Relaxed surfaces of CsBa2La4Al3Ti2Ta2O22 (Cmcm)

Miller indices refer to the conventional cell with roughly a = 3.9 Å, b = 64.0 Å, c = 7.7 Å. A slab's termination, or an adsorbate's site, needn't be the most stable one. Unless it was free, the lattice is the bulk crystal's, which may come from another functional.

A (010) slab (6 Al, 4 Ba, 2 Cs, 8 La, 44 O, 4 Ta and 4 Ti atoms), relaxed in r2SCAN:
72
Lattice="3.8593 0 0 0 7.7117 0 0 0 47.4806" pbc="T T F"
Cs 0 5.784 8.41
O 1.93 3.984 9.624
O 1.93 7.583 9.624
Ta 1.93 3.861 11.389
Ta 1.93 7.707 11.389
O 1.93 1.928 11.829
O 0 3.869 11.862
O 1.93 5.784 11.909
O 0 7.698 11.862
Ba 0 1.928 13.878
Ba 0 5.784 13.901
O 1.93 0.022 14.215
O 1.93 3.834 14.215
Ti 1.93 0.001 16.059
Ti 1.93 3.855 16.059
O 1.93 5.784 16.232
O 0 0.005 16.267
O 1.93 1.928 16.302
O 0 3.851 16.267
La 0 1.928 18.126
O 1.93 3.899 18.143
La 0 5.784 18.124
O 1.93 7.669 18.143
O 0 0 20.004
Al 1.93 0 20.007
O 1.93 1.928 19.96
O 0 3.856 20.004
Al 1.93 3.856 20.007
O 1.93 5.784 20.047
O 1.93 0.045 21.873
La 0 1.928 21.872
O 1.93 3.81 21.873
La 0 5.784 21.871
O 0 0 23.74
Al 1.93 0 23.74
O 0 3.856 23.74
Al 1.93 3.856 23.74
O 1.93 5.784 23.698
O 1.93 1.928 23.783
La 0 1.928 25.609
O 1.93 3.901 25.607
La 0 5.784 25.609
O 1.93 7.666 25.607
O 1.93 1.928 27.433
O 0 0 27.477
Al 1.93 0 27.473
O 0 3.856 27.477
Al 1.93 3.856 27.473
O 1.93 5.784 27.521
O 1.93 0.043 29.338
O 1.93 3.813 29.338
La 0 1.928 29.357
La 0 5.784 29.355
O 1.93 1.928 31.248
O 0 3.861 31.213
O 1.93 5.784 31.179
O 0 7.707 31.213
Ti 1.93 3.857 31.422
Ti 1.93 7.711 31.422
O 1.93 3.878 33.266
O 1.93 7.69 33.266
Ba 0 1.928 33.579
Ba 0 5.784 33.603
O 0 0.013 35.619
O 1.93 1.928 35.571
O 0 3.843 35.619
O 1.93 5.784 35.652
Ta 1.93 0.005 36.092
Ta 1.93 3.851 36.092
O 1.93 0.128 37.856
O 1.93 3.727 37.856
Cs 0 1.928 39.071

A (110) slab (18 Al, 12 Ba, 6 Cs, 24 La, 132 O, 12 Ta and 12 Ti atoms), relaxed in r2SCAN with the first 78 atoms held:
216
Lattice="7.7117 0 0 0 32.0036 0 0 0 27.9369" pbc="T T F"
O 0 28.157 11.93
O 3.856 28.157 11.93
La 1.928 30.022 12.042
La 5.784 30.021 12.042
O 0 31.887 12.155
O 3.856 31.887 12.155
La 1.928 1.749 12.268
La 5.784 1.749 12.268
O 0 3.614 12.38
O 3.856 3.614 12.38
La 1.928 5.489 12.494
La 5.784 5.489 12.494
O -0.001 7.343 12.606
O 3.857 7.343 12.606
Ba 1.928 9.712 12.749
Ba 5.784 9.719 12.749
O 0.006 11.736 12.871
O 3.85 11.736 12.871
Cs 1.928 15.406 13.093
O 3.903 17.678 13.23
O 7.665 17.678 13.23
Ta -0.001 19.444 13.337
Ta 3.857 19.444 13.337
O 1.928 19.91 13.365
O 5.784 19.933 13.366
O 0.005 22.263 13.507
O 3.851 22.263 13.507
Ti 0 24.104 13.618
Ti 3.855 24.104 13.618
O 1.928 24.318 13.631
O 5.784 24.306 13.63
O 3.862 26.183 13.744
O 7.705 26.183 13.744
Al 0 28.045 13.856
O 1.928 28.035 13.855
Al 3.856 28.045 13.856
O 5.784 28.047 13.856
O 0.006 29.907 13.969
O 3.85 29.907 13.969
Al 0 31.771 14.081
O 1.928 31.776 14.081
Al 3.856 31.771 14.081
O 5.784 31.765 14.081
O 3.862 1.631 14.194
O 7.705 1.631 14.194
Al 0 3.494 14.306
O 1.928 3.491 14.306
Al 3.856 3.494 14.306
O 5.784 3.503 14.307
O 0.006 5.355 14.419
O 3.849 5.355 14.419
O 1.928 7.232 14.532
O 5.784 7.22 14.531
Ti 0 7.434 14.544
Ti 3.856 7.434 14.544
O 3.861 9.275 14.655
O 7.706 9.275 14.655
O 1.928 11.606 14.796
O 5.784 11.628 14.798
Ta 0.001 12.094 14.826
Ta 3.855 12.094 14.826
O 0.047 13.86 14.932
O 3.809 13.86 14.932
Cs 5.784 16.133 15.07
O 3.862 19.802 15.291
O 7.706 19.802 15.291
Ba 1.928 21.82 15.413
Ba 5.784 21.826 15.414
O 0.001 24.195 15.557
O 3.855 24.195 15.557
La 1.928 26.049 15.669
La 5.784 26.049 15.669
O 0 27.924 15.782
O 3.856 27.924 15.782
La 1.928 29.789 15.895
La 5.784 29.789 15.895
O 0 31.655 16.007
O 3.856 31.655 16.007
O 0.255 0.287 8.315
O 3.601 0.287 8.315
O 3.922 3.802 8.475
O 7.646 3.802 8.475
La 1.928 30.414 8.518
La 5.784 1.865 8.636
La 1.928 1.977 8.632
O 0.03 7.302 8.662
O 3.826 7.302 8.662
La 1.928 5.739 8.855
La 5.784 5.662 8.853
Ba 1.928 10.21 8.898
Ba 5.784 10.224 8.904
O 0.013 18.526 8.934
O 3.842 18.526 8.934
O 0.006 11.847 9.092
O 3.85 11.847 9.092
Cs 1.928 16.234 9.076
O 5.784 20.544 9.195
O 1.928 20.563 9.194
Ta 0.002 20.221 9.481
Ta 3.854 20.221 9.481
O 3.861 22.485 9.605
O 7.707 22.485 9.605
O 1.928 24.491 9.702
O 5.784 24.506 9.699
Ti 3.857 24.346 9.797
Ti 7.711 24.346 9.797
O 1.928 28.377 9.832
O 0.016 26.398 9.983
O 3.84 26.398 9.983
O 0.075 30.108 10.036
O 3.781 30.108 10.036
Al 3.927 28.216 10.139
Al 7.64 28.216 10.139
O 5.784 28.291 10.131
O 5.784 0.106 10.231
Al 3.893 31.971 10.23
Al 7.674 31.971 10.23
O 1.928 31.989 10.331
O 0.021 1.862 10.369
O 3.835 1.862 10.369
O 1.928 3.746 10.418
O 5.784 3.655 10.436
Al 3.867 3.702 10.483
Al 7.701 3.702 10.483
O 3.896 5.528 10.576
O 7.671 5.528 10.576
O 1.928 7.36 10.638
O 5.784 7.413 10.606
Ti 3.862 7.65 10.589
Ti 7.705 7.65 10.589
O 0.008 9.449 10.656
O 3.848 9.449 10.656
Cs 5.784 16.665 10.773
Ta 0.005 12.411 10.914
Ta 3.851 12.411 10.914
O 0.059 14.194 10.905
O 3.797 14.194 10.905
O 1.928 11.856 10.989
O 5.784 11.885 10.984
O 3.865 20.08 11.359
O 7.703 20.08 11.359
Ba 1.928 22.195 11.544
Ba 5.784 22.194 11.547
O 0.003 24.346 11.637
O 3.853 24.346 11.637
La 1.928 26.267 11.701
La 5.784 26.263 11.728
La 5.784 1.55 16.233
La 1.928 1.557 16.207
O 3.859 3.398 16.177
O 7.709 3.398 16.177
La 1.928 5.221 16.492
La 5.784 5.218 16.491
O 3.857 7.208 16.505
O 7.711 7.208 16.505
Ba 1.928 9.314 16.652
Ba 5.784 9.313 16.654
O 0.008 11.47 16.781
O 3.848 11.47 16.781
O 1.928 19.642 17.183
O 5.784 19.716 17.17
O 3.932 17.365 17.291
O 7.636 17.365 17.291
Ta 3.861 19.15 17.288
Ta 7.706 19.15 17.288
Cs 1.928 14.882 17.475
O 0.055 22.068 17.472
O 3.801 22.068 17.472
O 1.928 24.206 17.491
O 3.906 25.974 17.527
O 7.661 25.974 17.527
Ti 0.017 23.889 17.612
Ti 3.839 23.889 17.612
O 5.784 24.041 17.558
O 5.784 27.853 17.575
O 1.928 27.703 17.678
Al 0.035 27.846 17.711
Al 3.821 27.846 17.711
O 1.928 31.51 17.795
Al 0.073 31.612 17.801
Al 3.783 31.612 17.801
O 3.928 29.713 17.875
O 7.64 29.713 17.875
O 3.863 1.42 17.968
O 7.705 1.42 17.968
Al 0.002 3.27 18.008
O 1.928 3.3 17.997
Al 3.854 3.27 18.008
O 5.784 3.298 17.996
O 5.784 31.436 18.09
O 3.857 5.159 18.183
O 7.711 5.159 18.183
O 1.928 7.06 18.447
O 5.784 7.064 18.449
Ti 0 7.158 18.357
Ti 3.856 7.158 18.357
O 0.003 9.066 18.542
O 3.853 9.066 18.542
Ta 3.858 11.304 18.666
Ta 7.71 11.304 18.666
O 1.928 10.998 18.94
O 5.784 10.98 18.943
O 3.872 19.713 19.094
O 7.696 19.713 19.094
O 3.869 12.997 19.23
O 7.698 12.997 19.23
Cs 5.784 15.296 19.161
Ba 5.784 21.405 19.234
Ba 1.928 21.38 19.281
La 5.784 25.836 19.302
La 1.928 25.927 19.302
La 5.784 29.402 19.416
O 0.083 24.164 19.489
O 3.772 24.164 19.489
O 4.122 27.552 19.61
O 7.445 27.552 19.61

A (111) slab (18 Al, 12 Ba, 6 Cs, 24 La, 132 O, 12 Ta and 12 Ti atoms), relaxed in r2SCAN with the first 82 atoms held:
216
Lattice="8.6235 0 0 0.8636 31.9919 0 0 0 26.6343" pbc="T T F"
O 7.759 7.369 11.396
Ti 3.449 7.577 11.408
O 3.453 9.418 11.509
O 6.036 24.385 11.451
O 7.765 11.763 11.636
La 1.724 26.245 11.552
Ta 3.448 12.238 11.659
O 3.406 14.006 11.734
O 6.036 28.127 11.653
La 1.724 29.986 11.754
O 7.718 17.709 11.934
O 6.036 31.847 11.854
La 0.86 1.727 11.956
Ta 7.759 19.474 12.05
O 5.172 3.598 12.057
O 3.453 19.949 12.078
La 0.86 5.468 12.158
O 7.765 22.294 12.205
O 5.172 7.316 12.257
Ti 7.76 24.136 12.302
O 3.448 24.343 12.313
Ba 0.86 9.693 12.386
O 7.754 26.216 12.411
O 5.172 11.726 12.496
O 3.448 28.074 12.515
Al 7.76 28.078 12.515
O 7.765 29.941 12.618
Cs 0.86 15.388 12.693
Cs 5.172 16.232 12.739
O 3.448 31.806 12.716
Al 7.76 31.806 12.716
O 6.891 1.679 12.814
O 2.585 3.545 12.918
Al 6.896 3.541 12.918
O 0.86 19.894 12.937
O 6.902 5.403 13.021
Ba 5.172 21.927 13.047
O 2.585 7.276 13.12
Ti 6.896 7.484 13.13
O 6.892 9.326 13.228
O 0.86 24.303 13.175
La 5.172 26.152 13.275
O 2.579 11.67 13.354
Ta 6.897 12.145 13.383
O 0.86 28.022 13.376
O 6.938 13.911 13.499
La 5.172 29.893 13.477
O 0.86 31.765 13.578
La 4.309 1.633 13.679
O 2.627 17.614 13.699
O 8.62 3.493 13.779
Ta 2.585 19.381 13.774
O 6.891 19.856 13.796
La 4.309 5.375 13.881
O 2.58 22.201 13.923
O 8.62 7.235 13.981
Ti 2.584 24.043 14.025
O 6.897 24.25 14.037
Ba 4.309 9.606 14.109
O 2.59 26.123 14.14
O 8.62 11.61 14.218
Al 2.585 27.985 14.238
O 6.896 27.981 14.238
O 2.579 29.848 14.336
Al 2.585 31.713 14.439
O 6.896 31.713 14.439
O 1.727 1.585 14.543
Al 1.721 3.448 14.641
O 6.033 3.452 14.641
O 1.715 5.311 14.738
O 4.309 19.823 14.661
O 6.032 7.183 14.842
Ba 8.62 21.828 14.769
Ti 1.721 7.391 14.854
O 4.309 24.198 14.898
O 1.726 9.232 14.956
La 8.62 26.059 14.998
O 6.038 11.577 15.082
Ta 1.72 12.052 15.105
O 4.309 27.941 15.1
O 1.679 13.82 15.18
La 8.62 29.8 15.2
O 9.076 19.461 7.407
O 0.981 11.922 8.328
O 0.71 22.469 8.404
Ta 5.313 12.775 8.515
O 7.723 28.323 8.53
O 5.194 14.527 8.559
Cs 6.944 17.437 8.624
O 6.868 0.049 8.73
O 5.363 20.045 8.704
Ta 0.981 20.557 8.687
La 3.489 29.979 8.652
O 0.725 26.256 8.792
La 2.639 1.846 8.866
O 6.87 7.278 8.905
Ba 2.358 9.889 8.94
O 5.493 24.565 8.933
O 6.836 3.748 8.985
O 6.95 12.148 8.951
Ti 0.973 24.441 8.971
O 1.068 30.123 9.045
La 2.659 5.631 9.061
Cs 2.562 15.892 9.142
O 5.068 28.47 9.149
O 0.229 1.875 9.154
Al 9.353 28.199 9.219
O 4.945 31.952 9.217
O 0.298 5.513 9.345
O 2.667 20.16 9.333
O 4.091 3.684 9.407
Ba 6.612 22.172 9.352
Al 9.377 31.972 9.396
Al 8.512 3.701 9.595
O 4.167 7.283 9.613
O 8.63 9.354 9.597
Ti 8.42 7.539 9.689
O 4.232 11.884 9.731
O 2.526 24.401 9.732
La 6.667 26.522 9.7
La 6.927 30.093 9.832
Ta 8.782 12.417 9.892
O 2.48 28.169 9.9
O 8.912 14.188 9.97
O 2.53 31.961 10.032
La 6.071 1.809 10.051
O 4.41 17.827 10.155
Ta 4.418 19.618 10.215
O 8.581 20.14 10.218
O 1.688 3.619 10.277
La 5.995 5.533 10.3
O 1.72 7.406 10.404
Ti 4.445 24.298 10.393
O 8.582 24.329 10.432
O 4.355 22.433 10.488
Ba 6.111 9.691 10.624
O 1.777 11.713 10.808
O 4.323 26.297 10.772
Al 4.289 28.117 10.831
O 8.722 28.146 10.902
O 4.153 30.031 10.94
O 3.409 1.746 11.084
Al 4.354 31.862 11.071
O 8.739 31.929 11.085
O 6.079 20.038 11.247
Al 3.479 3.607 11.279
O 7.891 3.626 11.291
O 3.362 5.449 11.291
Ba 1.878 22.122 11.406
O 4.326 31.657 15.134
La 7.643 1.569 15.301
O 3.475 3.412 15.328
La 7.592 5.343 15.515
O 5.827 17.458 15.465
Ta 5.935 19.216 15.526
O 3.432 7.091 15.593
O 1.904 19.72 15.662
O 1.615 24.239 15.745
O 6.111 26.084 15.794
Al 6.026 27.962 15.918
O 5.991 29.779 15.918
O 6.254 22.259 15.967
Ti 6.004 24.067 15.961
O 5.151 1.499 16.105
O 3.406 11.512 16.115
O 1.832 31.61 16.186
Al 6.075 31.628 16.222
O 5.158 5.213 16.323
Ba 7.665 9.662 16.316
O 7.772 19.575 16.295
O 1.729 27.773 16.321
O 0.979 3.311 16.391
Al 5.221 3.344 16.447
Cs 3.456 15.972 16.368
O 5.036 9.05 16.619
O 0.875 6.974 16.665
O 0.886 11.468 16.705
Ta 5.133 12.135 16.654
Ba 3.561 21.662 16.695
La 3.526 25.957 16.711
O 7.769 27.935 16.718
Ti 5.115 7.253 16.807
O 7.839 31.599 16.839
O 5.258 13.911 16.869
O 0.774 17.01 16.882
Ta 0.744 18.793 16.917
La 3.679 29.779 16.892
La 2.786 1.463 17.016
O 6.989 3.303 17.058
O 7.868 24.612 17.051
La 2.769 5.155 17.227
O 5.289 19.812 17.213
Cs 8.16 14.343 17.273
Ti 0.947 23.917 17.432
O 6.934 7.018 17.508
O 0.868 22.141 17.497
O 5.161 24.315 17.552
O 5.039 27.682 17.607
Al 9.387 31.658 17.632
Al 9.238 28.221 17.75
O 4.838 31.517 17.651
Al 8.552 3.172 17.829
O 3.981 3.263 17.834
Ba 2.58 9.272 17.752
O 6.05 11.346 17.982
O 1.099 29.912 18.016
O 0.262 1.377 18.147
O 3.936 7.002 18.142
Ti 8.575 6.693 18.273
O 2.226 24.736 18.303
Ba 7.262 21.061 18.364
La 6.802 26.355 18.392
O 0.368 4.797 18.509
O 0.701 19.414 18.612
O 8.765 27.124 18.985
O 0.614 7.996 19.15

A (112) slab (24 Al, 16 Ba, 8 Cs, 32 La, 176 O, 16 Ta and 16 Ti atoms), relaxed in r2SCAN with the first 116 atoms held:
288
Lattice="10.9109 0 0 1.3651 31.9744 0 0 0 28.3023" pbc="T T F"
Cs 6.818 16.322 12.125
O 4.124 17.751 12.219
O 9.513 17.754 12.153
Ta 4.091 19.52 12.262
Ta 9.545 19.52 12.261
Ba 1.363 22.014 12.368
Ba 6.818 22.02 12.369
O 4.087 22.341 12.378
O 9.55 22.341 12.386
Ti 4.09 24.184 12.461
Ti 9.546 24.184 12.461
La 1.363 26.248 12.549
La 6.818 26.248 12.549
O 9.541 26.266 12.545
O 4.095 26.265 12.554
Al 4.09 28.128 12.629
Al 9.546 28.128 12.629
La 1.363 29.991 12.709
O 4.086 29.993 12.704
La 6.818 29.991 12.709
O 9.55 29.992 12.713
Al 4.09 31.858 12.789
Al 9.546 31.858 12.789
O 2.73 1.749 12.873
O 8.176 1.749 12.864
La 5.453 1.751 12.868
La 10.908 1.751 12.868
Al 2.725 3.613 12.948
Al 8.181 3.613 12.948
O 2.721 5.477 13.023
La 5.453 5.494 13.028
O 8.185 5.476 13.032
La 10.908 5.494 13.028
Ti 2.726 7.558 13.116
Ti 8.18 7.558 13.116
O 2.729 9.4 13.199
O 8.177 9.401 13.191
Ba 5.453 9.727 13.209
Ba 10.908 9.721 13.209
Ta 2.725 12.222 13.315
Ta 8.181 12.222 13.316
O 2.692 13.991 13.358
O 8.214 13.988 13.424
Cs 10.908 15.42 13.452
O 2.729 19.937 13.649
O 8.177 19.937 13.64
O 10.908 19.928 13.644
O 5.453 19.951 13.645
O 2.725 24.333 13.832
O 5.453 24.328 13.832
O 8.181 24.333 13.833
O 10.908 24.34 13.833
O 2.725 28.066 13.992
O 5.453 28.072 13.992
O 8.181 28.066 13.992
O 10.908 28.06 13.991
O 2.725 31.8 14.151
O 5.453 31.794 14.151
O 8.181 31.8 14.151
O 10.908 31.806 14.151
O 1.36 3.559 14.311
O 4.088 3.565 14.311
O 6.816 3.559 14.311
O 9.543 3.553 14.31
O 1.361 7.292 14.47
O 4.088 7.285 14.47
O 6.815 7.292 14.469
O 9.543 7.297 14.47
O 1.356 11.689 14.653
O 4.088 11.697 14.658
O 6.82 11.688 14.662
O 9.543 11.675 14.657
Cs 4.088 16.206 14.85
O 1.393 17.635 14.945
O 6.782 17.638 14.878
Ta 1.361 19.404 14.987
Ta 6.815 19.404 14.987
Ba 4.088 21.904 15.094
Ba 9.543 21.898 15.093
O 1.356 22.225 15.104
O 6.819 22.225 15.111
Ti 1.36 24.068 15.186
Ti 6.816 24.068 15.186
O 1.365 26.149 15.279
La 4.088 26.131 15.274
O 6.811 26.149 15.27
La 9.543 26.131 15.274
Al 1.36 28.012 15.355
Al 6.816 28.012 15.355
O 1.356 29.876 15.43
La 4.088 29.874 15.434
O 6.82 29.876 15.439
La 9.543 29.875 15.434
Al 1.36 31.742 15.514
Al 6.816 31.742 15.514
La 2.723 1.634 15.593
O 5.446 1.633 15.589
La 8.178 1.635 15.593
O 10.91 1.633 15.598
Al 5.451 3.497 15.673
Al 10.906 3.497 15.673
O 10.901 5.36 15.748
La 2.723 5.378 15.753
O 5.455 5.36 15.757
La 8.178 5.378 15.753
Ti 5.45 7.441 15.841
Ti 10.906 7.441 15.842
O 5.447 9.284 15.916
O 10.91 9.284 15.924
Ba 2.723 9.611 15.934
Ba 8.178 9.605 15.934
Ta 5.451 12.105 16.041
Ta 10.905 12.106 16.04
O 5.484 13.871 16.149
O 10.873 13.874 16.083
Cs 8.178 15.303 16.177
O 6.928 19.465 8.145
O 2.672 19.986 8.328
O 10.794 19.672 8.456
Ba 9.091 9.622 8.58
O 3.049 24.623 8.585
O 8.426 24.573 8.61
Cs 9.746 16.884 8.826
O 6.74 0.039 8.896
O 3.131 28.263 8.943
O 3.683 0.017 9.023
O 9.408 0.12 9.023
O 9.426 7.098 9.037
O 6.94 3.831 9.127
O 6.668 7.622 9.079
Ba 9.887 21.843 9.111
Ba 3.721 21.972 9.116
O 3.782 3.834 9.219
O 7.349 11.318 9.21
O 10.939 11.619 9.186
O 4.678 12.46 9.408
O 6.804 22.341 9.393
O 1.263 22.74 9.437
Ta 1.401 19.344 9.505
O 6.661 26.503 9.525
O 12.014 26.48 9.536
O 1.485 17.546 9.59
Ta 6.819 20.417 9.612
Ti 1.601 24.492 9.627
O 0.497 8.79 9.7
Ti 7.04 24.402 9.659
La 7.84 1.848 9.844
La 4.055 26.364 9.824
O 6.751 29.875 9.804
La 9.474 30.472 9.835
O 0.382 5.298 9.865
Al 6.659 31.955 9.931
O 0.217 1.966 9.979
La 9.652 26.299 10.004
Al 1.586 28.287 9.972
O 1.429 30.122 9.969
La 4.068 30.181 9.972
La 2.905 1.903 10.09
La 7.875 5.693 10.089
Al 10.75 0.07 10.171
Al 5.396 3.763 10.181
Ti 10.771 7.234 10.231
Ba 2.614 10.295 10.163
Al 6.772 28.181 10.157
O 5.377 1.853 10.322
Ta 5.901 11.48 10.29
O 5.361 5.708 10.424
Ti 5.589 7.727 10.426
O 5.236 9.665 10.381
Cs 2.945 15.192 10.375
Al 10.979 3.663 10.454
La 2.858 5.541 10.476
O 10.771 14.318 10.54
Ta 10.756 12.528 10.744
O 5.397 20.033 10.761
O 8.245 20.088 10.769
O 5.389 24.446 10.89
O 10.764 24.544 10.945
O 2.739 20.091 11.002
O 10.915 20.083 11.019
O 10.875 28.18 11.116
O 8.022 24.54 11.162
O 2.594 24.594 11.171
O 8.174 28.041 11.218
O 5.396 28.147 11.263
O 2.765 31.942 11.287
O 2.62 28.067 11.437
O 9.55 3.723 11.491
O 3.899 7.523 11.537
O 5.56 31.798 11.549
O 8.212 31.813 11.463
O 1.386 3.677 11.641
O 11.03 31.936 11.608
O 4.108 3.716 11.724
O 6.72 3.714 11.732
O 9.543 7.28 11.706
O 1.257 7.17 11.777
O 6.713 7.479 11.833
O 9.416 11.765 11.849
O 1.285 11.917 11.818
O 3.928 11.661 11.962
O 6.747 11.984 11.974
O 8.177 19.836 16.323
O 2.756 19.8 16.361
O 10.841 24.263 16.377
O 5.61 19.794 16.521
O 8.144 24.172 16.523
O 5.384 24.416 16.502
O 11.106 19.757 16.581
O 2.693 24.373 16.626
O 8.24 28.12 16.628
O 10.818 28.101 16.622
O 2.694 28.093 16.741
O 2.886 31.659 16.694
O 5.459 27.97 16.755
O 9.37 3.38 16.884
O 10.946 31.726 16.92
O 8.143 31.779 16.907
O 1.401 3.355 16.968
O 4.174 3.302 17.144
O 1.376 7.065 17.129
O 4.098 7.114 17.12
O 5.529 31.652 17.056
O 6.848 7.237 17.277
O 4.112 11.548 17.315
O 1.332 11.565 17.304
O 6.816 3.478 17.489
O 9.501 7.016 17.496
O 6.766 11.52 17.512
O 9.579 11.588 17.534
O 9.473 17.433 17.549
Ta 4.09 19.104 17.524
Ta 9.479 19.222 17.548
O 4.049 17.312 17.57
O 9.74 22.006 17.698
O 4.04 22.307 17.796
O 9.634 26.012 17.84
Cs 1.218 16.115 17.889
Ti 4.292 24.047 17.936
Al 4.061 27.923 17.859
La 1.227 25.889 17.98
Al 9.558 31.687 17.98
La 5.317 1.485 18.09
Ti 9.8 23.769 18.054
La 7.008 29.444 18.113
Al 9.611 27.774 18.211
La 12.128 29.662 18.197
Al 3.848 31.536 18.193
Al 8.367 3.111 18.34
Al 2.621 3.357 18.301
Ba 1.533 21.606 18.255
La 7.181 25.598 18.284
O 3.821 26.276 18.345
O 2.898 5.131 18.425
O 4.19 29.664 18.394
O 9.5 30.034 18.439
O 2.953 1.436 18.46
La 5.309 5.617 18.537
O 8.089 1.34 18.635
Ti 8.1 7.519 18.567
O 2.702 9.114 18.606
Ba 7.09 21.783 18.597
Ta 8.157 11.354 18.712
La 0.167 1.659 18.789
La 11.133 5.269 18.782
Ti 2.685 7.316 18.762
Ta 2.709 12.201 18.837
O 2.731 13.992 18.786
O 11.417 23.934 18.947
O 8.151 9.425 19.078
O 3.657 19.757 19.133
O 7.994 27.805 19.145
O 11.202 27.902 19.136
Ba 11.258 9.665 19.217
O 8.936 19.774 19.172
O 8.385 23.908 19.201
O 5.564 24.137 19.173
Ba 5.057 9.709 19.252
O 2.382 31.586 19.267
O 9.492 3.641 19.499
O 1.392 3.299 19.589
O 7.567 6.292 19.624
Cs 5.38 14.578 19.613
O 4.273 7.152 19.739
O 1.178 7.076 19.786
O 4.178 11.824 19.941
O 1.366 11.643 19.988
O 7.989 12.507 20.023
